Relaxed structures: amorphous SiO2/HfO2 with an oxide layer of 50% Pa and 50% Ta

Each slab has the added oxide between SiO2 below and HfO2 above. Learned potentials melted, quenched and relaxed it. DFT then relaxed only its middle, for up to 12 steps.

A slab (Hf24O116Pa4Si24Ta4), relaxed in r2SCAN:
172
Lattice="10.5 0 0 0 10.5 0 0 0 30" pbc="T T F"
O 8.124 0.929 5.383
O 7.974 6.078 5.527
O 9.106 3.44 5.583
O 7.489 8.835 5.6
O 5.513 0.102 5.696
O 0.269 1.223 5.655
Si 9.298 1.867 6.021
Si 7.098 10.354 6.045
O 2.879 0.58 6.195
O 4.642 2.486 6.288
Si 8.251 4.642 6.306
O 5.643 7.14 6.32
Si 7.268 7.373 6.28
O 6.774 4.021 6.505
O 4.247 4.987 6.542
O 1.047 9.253 6.46
Si 1.318 0.357 6.575
Si 4.408 0.924 6.58
O 2.831 7.26 6.639
Si 5.257 3.793 6.974
Si 4.265 6.544 6.962
Si 1.547 7.996 7.366
O 9.171 1.807 7.641
O 0.276 7.023 7.649
O 7.22 0.104 7.657
O 9.016 5.047 7.695
O 8.074 7.434 7.714
O 1.049 0.831 8.112
O 4.71 0.629 8.169
Si 9.333 6.546 8.269
O 5.75 8.758 8.473
O 5.366 3.629 8.587
O 4.401 6.579 8.584
Si 6.03 10.327 8.71
Si 10.263 1.562 8.794
O 2.059 8.61 8.773
O 2.837 3.448 9.147
O 0.224 2.925 9.498
Si 5.545 7.461 9.484
O 9.492 0.531 9.774
Si 4.328 3.651 9.85
O 9.327 6.345 9.847
O 6.72 6.391 9.822
O 6.497 0.616 10.012
Si 1.635 3.1 10.25
Si 1.533 8.377 10.274
O 10.412 8.63 10.381
Si 8.019 5.959 10.715
O 2.045 6.909 10.685
O 4.035 4.981 10.827
O 4.779 2.433 10.867
Si 9.469 9.865 10.865
O 7.902 4.389 11.048
O 5.507 8.259 10.957
O 1.822 1.716 11.129
O 2.162 9.582 11.153
Si 5.961 1.398 11.332
O 1.549 4.359 11.252
O 8.013 9.417 11.386
Si 2.611 5.581 11.456
Si 1.492 0.343 11.903
Si 6.462 9.125 12.011
O 10.334 0.089 12.094
O 7.085 2.246 12.109
O 8.271 6.691 12.132
O 5.694 0.064 12.253
Si 7.738 3.679 12.508
O 2.594 6.016 13.009
O 9.119 3.458 13.305
O 1.901 0.194 13.429
O 6.776 8.386 13.419
O 6.844 4.715 13.466
O 0.127 8.525 14.118
Pa 8.111 6.811 14.222
O 10.112 5.939 14.347
O 2.859 2.338 14.39
Pa 9.684 10.305 14.571
O 4.247 0.082 14.686
Si 2.775 0.736 14.689
O 6.066 2.571 14.706
Pa 1.607 6.848 14.753
O 7.663 0.303 14.863
O 10.416 1.797 15.011
Hf 10.01 3.895 15.062
O 3.681 7.545 15.101
O 1.507 4.667 15.431
Ta 6.371 4.243 15.451
O 8.26 4.79 15.611
O 6.425 6.422 15.613
O 4.566 4.85 15.764
Pa 5.827 0.743 15.925
Hf 3.159 3.448 15.931
O 8.607 8.188 15.875
O 1.844 0.349 15.959
Ta 4.961 7.396 16.402
O 5.671 9.083 16.529
O 1.589 7.68 16.612
O 4.305 1.844 16.658
O 9.704 10.349 16.66
O 9.694 3.136 16.987
Hf 0.475 1.426 17.087
O 6.421 3.311 17.165
O 1.946 2.844 17.384
Ta 8.728 8.732 17.734
O 4.152 6.909 18.016
Hf 1.952 8.679 18.347
O 7.583 7.513 18.446
O 7.701 10.272 18.359
O 3.598 9.782 18.539
O 0.95 10.496 18.488
O 10.331 8.124 18.557
O 4.018 4.243 18.782
O 7.411 4.949 18.767
O 0.427 5.012 18.791
Hf 9.171 3.865 18.853
Ta 5.923 3.543 19.049
O 0.102 2.388 19.286
Hf 2 3.589 19.266
O 5.364 1.781 19.49
O 7.713 2.554 19.598
O 2.162 7.296 19.822
Hf 3.975 6.167 20.036
Hf 3.936 0.37 20.127
Hf 7.367 0.618 20.139
O 2.472 1.908 20.187
Hf 0.616 0.718 20.32
Hf 0.253 6.42 20.303
Hf 7.392 6.419 20.256
O 5.571 7.198 20.403
O 5.727 4.642 20.653
O 9.262 4.815 20.699
O 2.262 4.906 20.746
O 9.098 7.373 20.677
O 5.732 10.076 20.736
O 9.233 10.454 20.657
O 2.148 9.918 20.756
O 0.458 0.734 22.365
O 3.958 0.741 22.362
O 7.458 0.741 22.364
O 0.462 5.984 22.369
O 3.959 5.993 22.367
O 7.458 5.994 22.369
O 0.46 3.458 22.559
O 3.959 3.466 22.562
O 7.462 3.468 22.557
O 0.459 8.708 22.55
O 3.96 8.715 22.564
O 7.458 8.715 22.562
Hf 5.71 4.584 22.847
Hf 2.208 9.828 22.843
Hf 5.708 9.832 22.849
Hf 9.21 9.831 22.845
Hf 2.209 4.58 22.852
Hf 9.213 4.582 22.851
Hf 3.958 1.993 23.948
Hf 7.459 1.997 23.946
Hf 0.459 7.246 23.948
Hf 0.458 1.991 23.95
Hf 3.958 7.244 23.953
Hf 7.458 7.247 23.953
O 2.208 0.699 24.316
O 5.706 0.703 24.319
O 9.208 0.701 24.317
O 2.212 5.951 24.323
O 5.707 5.953 24.321
O 9.209 5.953 24.322
O 2.207 3.14 24.38
O 5.711 3.144 24.372
O 9.209 3.143 24.377
O 2.204 8.393 24.375
O 5.709 8.395 24.381
O 9.213 8.395 24.373

A slab (Hf24O116Pa4Si24Ta4), relaxed in r2SCAN:
172
Lattice="10.5 0 0 0 10.5 0 0 0 30" pbc="T T F"
O 7.371 4.934 5.38
O 4.651 5.591 5.353
O 1.428 1.684 5.628
O 9.384 2.866 5.622
O 2.756 3.813 5.589
O 6.246 7.569 5.567
O 9.777 0.232 5.892
Si 6.162 5.963 5.87
O 4.251 1.66 6.054
Si 10.389 1.69 6.196
O 6.855 2.518 6.232
Si 8.045 3.649 6.209
Si 3.29 5.213 6.171
O 2.093 6.323 6.183
O 6.211 10.37 6.193
Si 2.782 2.344 6.277
O 8.3 8.687 6.34
O 0.492 8.458 6.53
Si 6.706 8.83 6.513
Si 5.757 1.38 6.668
Si 9.676 9.382 6.776
Si 1.117 7.121 7.222
O 6.214 5.723 7.475
O 8.59 4.231 7.649
O 3.717 4.89 7.701
O 10.267 6.33 7.708
O 10.495 1.789 7.828
O 2.528 2.356 7.895
O 6.161 8.542 8.01
O 5.701 1.542 8.28
O 9.468 9.701 8.347
O 0.676 4.146 8.513
Si 9.78 4.975 8.474
Si 5.046 5.304 8.507
O 2.06 7.514 8.493
Si 1.121 2.605 8.669
O 3.924 9.098 9.331
O 5.483 4.006 9.368
O 4.874 6.627 9.415
Si 5.286 8.2 9.355
Si 5.532 2.407 9.647
O 1.314 9.662 9.575
Si 2.442 8.508 9.66
Si 10.2 9.67 9.799
O 9.21 5.433 9.883
O 1.203 2.393 10.231
O 4.173 1.948 10.398
O 10.028 0.485 10.743
O 6.82 2.161 10.655
O 9.676 8.439 10.704
O 5.9 8.454 10.881
O 2.444 7.633 10.999
Si 0.751 1.357 11.361
Si 9.438 5.261 11.469
O 2.143 0.626 11.752
Si 3.657 1.221 11.756
O 8.662 3.867 11.757
O 0.498 5.225 11.872
O 4.612 10.446 11.94
Si 7.44 2.862 11.98
O 8.762 6.54 12.223
Si 5.189 8.987 12.242
Si 9.519 7.992 12.276
O 0.189 2.126 12.64
O 6.248 3.744 12.642
O 3.469 4.9 12.559
Pa 2.08 6.444 12.722
O 3.799 2.24 12.986
O 0.482 7.804 12.963
O 8.054 1.777 13.082
O 4.032 8.107 13.069
O 8.71 9.083 13.151
Ta 4.693 3.833 13.643
O 6.038 9.226 13.632
Si 9.55 2.101 13.768
O 9.468 3.538 14.499
O 4.922 5.383 14.744
O 1.567 5.583 14.67
O 9.847 0.867 14.789
Ta 4.309 8.969 14.91
Pa 7.91 9.974 14.902
O 2.816 10.014 14.964
O 5.195 2.758 15.147
O 1.463 2.783 15.169
Ta 0.232 4.572 15.503
O 9.523 6.014 15.915
O 3.906 7.459 15.921
O 8.257 8.395 15.992
O 5.5 9.984 15.964
Pa 1.504 1.056 16.094
Si 4.843 6.084 16.214
O 7.481 1.053 16.288
O 6.281 6.807 16.505
O 3.521 1.369 16.942
Pa 5.536 1.627 16.885
Ta 8.116 6.512 17.102
O 0.546 10.165 17.134
O 0.418 4.045 17.223
O 4.133 5.081 17.23
O 7.478 4.755 17.294
O 8.325 7.862 18.563
O 5.695 2.969 18.703
O 5.627 0.367 18.888
O 9.167 5.625 18.88
O 9.102 3.032 19.046
O 2.138 3.151 18.992
O 2.192 8.43 18.973
O 9.058 0.05 19.135
O 2.196 0.431 19.087
O 2.032 5.647 19.055
O 5.508 8.375 19.061
Hf 3.777 4.483 19.165
Hf 0.526 9.73 19.19
Hf 0.371 4.244 19.283
Hf 7.382 4.25 19.273
O 5.655 5.494 19.291
Hf 7.268 9.471 19.396
Hf 3.833 9.511 19.465
O 0.153 8.114 20.382
Hf 9.105 1.643 20.516
Hf 5.609 1.742 20.527
Hf 9.025 6.896 20.501
Hf 2.013 6.987 20.504
Hf 2.168 1.827 20.552
Hf 5.552 6.963 20.591
O 3.965 2.914 20.665
O 0.368 2.825 20.78
O 7.308 2.795 20.767
O 0.402 0.331 20.943
O 3.761 5.631 20.947
O 3.791 8.125 20.894
O 7.35 8.127 20.882
O 3.922 0.345 20.997
O 7.27 0.294 20.981
O 7.475 5.534 20.973
O 0.283 5.606 20.97
O 2.096 1.478 22.659
O 5.59 1.476 22.653
O 9.099 1.479 22.651
O 2.096 6.726 22.655
O 5.594 6.727 22.655
O 9.097 6.73 22.653
O 2.094 4.204 22.849
O 5.591 4.206 22.844
O 9.093 4.207 22.846
O 2.097 9.453 22.847
O 9.096 9.459 22.847
O 5.593 9.455 22.851
Hf 0.347 0.075 23.14
Hf 3.844 0.074 23.144
Hf 7.344 0.073 23.138
Hf 0.343 5.324 23.139
Hf 3.843 5.325 23.14
Hf 7.343 5.324 23.139
Hf 2.094 2.74 24.241
Hf 5.592 2.739 24.234
Hf 9.094 2.738 24.234
Hf 2.094 7.989 24.238
Hf 5.594 7.988 24.239
Hf 9.095 7.991 24.235
O 0.344 1.45 24.61
O 7.345 1.449 24.604
O 3.845 1.451 24.613
O 0.345 6.701 24.607
O 3.844 6.699 24.611
O 7.346 6.7 24.607
O 0.342 3.891 24.664
O 3.844 3.892 24.666
O 7.341 3.889 24.66
O 0.345 9.142 24.665
O 3.843 9.141 24.671
O 7.344 9.14 24.664

A slab (Hf24O116Pa4Si24Ta4), relaxed in r2SCAN:
172
Lattice="10.5 0 0 0 10.5 0 0 0 30" pbc="T T F"
O 0.847 8.879 5.212
O 0.932 1.259 5.428
O 0.265 6.257 5.539
O 2.784 7.264 5.555
Si 1.23 7.497 5.983
O 1.045 3.868 6.133
Si 0.783 10.255 6.063
O 8.918 4.305 6.201
O 5.348 8.243 6.165
O 4.71 5.647 6.292
Si 10.377 4.962 6.446
Si 4.135 7.156 6.411
Si 1.398 2.364 6.557
O 9.794 10.191 6.66
O 8.168 1.87 6.783
O 4.761 0.127 6.949
O 2.973 2.084 6.859
O 6.418 3.913 6.979
O 2.071 10.156 7.082
Si 7.937 3.423 7.156
Si 5.804 9.42 7.233
O 7.31 9.97 7.164
Si 8.584 0.428 7.407
Si 3.33 0.616 7.488
Si 5.347 4.935 7.608
O 1.03 7.616 7.612
O 0.608 2.029 7.938
O 10.328 5.417 8.008
O 3.703 7.353 7.97
O 4.253 4.157 8.517
O 5.888 6.121 8.63
O 8.192 3.64 8.73
O 5.713 8.797 8.736
Si 0.256 6.779 8.777
O 9.165 0.664 8.929
Si 4.938 7.411 9.027
O 3.46 0.611 9.096
Si 10.339 1.639 9.382
O 9.412 7.393 9.557
O 1.333 6.474 9.943
Si 4.709 3.714 10.044
O 0.953 0.75 10.141
O 6.278 3.197 10.126
Si 7.966 3.408 10.256
O 9.453 2.586 10.438
Si 3.971 0.966 10.614
O 3.754 2.554 10.63
O 4.767 7.507 10.621
O 4.243 4.974 10.912
Si 8.931 7.576 11.144
O 5.474 0.737 11.259
O 1.4 8.72 11.264
Si 1.227 7.104 11.436
Si 1.363 10.332 11.407
O 7.994 4.493 11.466
O 7.342 7.23 11.501
O 9.063 9.111 11.595
O 2.965 0.188 11.668
Si 5.753 7.462 11.935
O 10.18 6.829 11.956
O 2.418 6.434 12.313
Si 3.75 5.46 12.368
O 0.287 0.287 12.533
O 7.955 0.659 12.458
Si 6.421 1.162 12.57
O 6.511 2.795 12.772
O 5.403 8.772 12.8
Si 9.243 10.206 12.772
O 5.099 6.264 12.872
Si 7.725 3.874 12.957
O 9.109 3.088 13.274
O 3.402 4.192 13.293
O 5.704 0.692 13.921
Hf 4.209 9.845 13.978
O 3.223 1.178 14.216
O 7.403 4.869 14.184
O 2.28 9.234 14.334
O 9.395 9.777 14.317
O 10.379 4.913 14.775
O 0.662 1.826 14.911
Pa 3.701 2.933 14.996
Ta 9.855 3.056 15.002
O 8.242 2.131 15.546
Pa 0.771 10.018 15.509
O 4.91 4.557 15.586
O 7.497 7.41 15.625
O 4.899 9.115 15.798
Hf 6.56 5.464 15.873
O 2.14 4.121 16.083
O 2.806 6.855 16.114
O 0.324 7.926 16.106
Pa 0.789 5.971 16.301
O 5.184 1.826 16.46
Ta 6.606 8.588 16.666
O 7.188 10.429 16.73
O 2.668 1.699 16.869
Ta 7.042 1.79 16.942
O 10.184 3.537 16.999
O 7.239 3.954 17.039
O 5.443 7.001 17.112
O 10.306 0.124 17.167
O 2.74 9.63 17.223
Ta 3.678 7.952 17.265
O 9.473 5.975 17.623
Hf 1.591 3.12 17.803
Pa 3.965 0.798 18.291
O 8.351 1.965 18.405
Hf 8.733 4.106 18.399
O 7.367 8.434 18.437
O 1.493 5.037 18.503
O 4.958 9.322 18.704
O 5.888 1.819 18.817
O 2.983 7.363 18.897
O 7.452 5.581 19.037
O 0.497 1.954 19.075
Hf 8.947 7.281 19.125
Hf 9.7 0.292 19.164
O 10.072 8.846 19.227
O 3.003 2.535 19.283
O 2.748 0.035 20.078
O 7.887 0.116 20.185
O 9.997 5.991 20.302
Hf 6.466 9.028 20.296
O 8.365 3.57 20.386
Hf 1.379 5.582 20.426
Hf 6.855 1.924 20.55
Hf 3.15 8.564 20.554
Hf 1.659 1.8 20.74
O 7.643 7.397 20.805
O 5.494 0.312 21.017
O 0.14 0.473 21.007
Hf 7.356 5.24 20.954
O 4.955 7.715 20.954
O 1.075 3.738 21.105
O 5.894 3.794 21.06
O 1.813 7.352 21.235
O 3.641 2.049 22.617
O 8.889 2.047 22.614
O 3.636 5.541 22.619
O 8.886 5.541 22.621
O 3.64 9.04 22.621
O 8.888 9.038 22.619
O 0.914 2.043 22.814
O 6.165 2.042 22.809
O 0.912 5.543 22.823
O 6.163 5.541 22.817
O 0.914 9.04 22.817
O 6.164 9.041 22.814
Hf 5.052 0.292 23.103
Hf 10.302 0.292 23.101
Hf 5.048 3.791 23.102
Hf 10.299 3.792 23.106
Hf 5.049 7.289 23.103
Hf 10.299 7.291 23.109
Hf 2.386 2.043 24.201
Hf 7.636 2.043 24.198
Hf 2.385 5.54 24.206
Hf 7.634 5.54 24.204
Hf 2.385 9.04 24.204
Hf 7.634 9.04 24.202
O 1.239 0.293 24.627
O 3.679 0.294 24.573
O 6.489 0.294 24.627
O 8.928 0.294 24.568
O 1.236 3.79 24.633
O 3.677 3.791 24.576
O 6.487 3.79 24.627
O 8.928 3.791 24.578
O 1.236 7.294 24.637
O 3.676 7.291 24.574
O 6.486 7.292 24.63
O 8.926 7.292 24.579
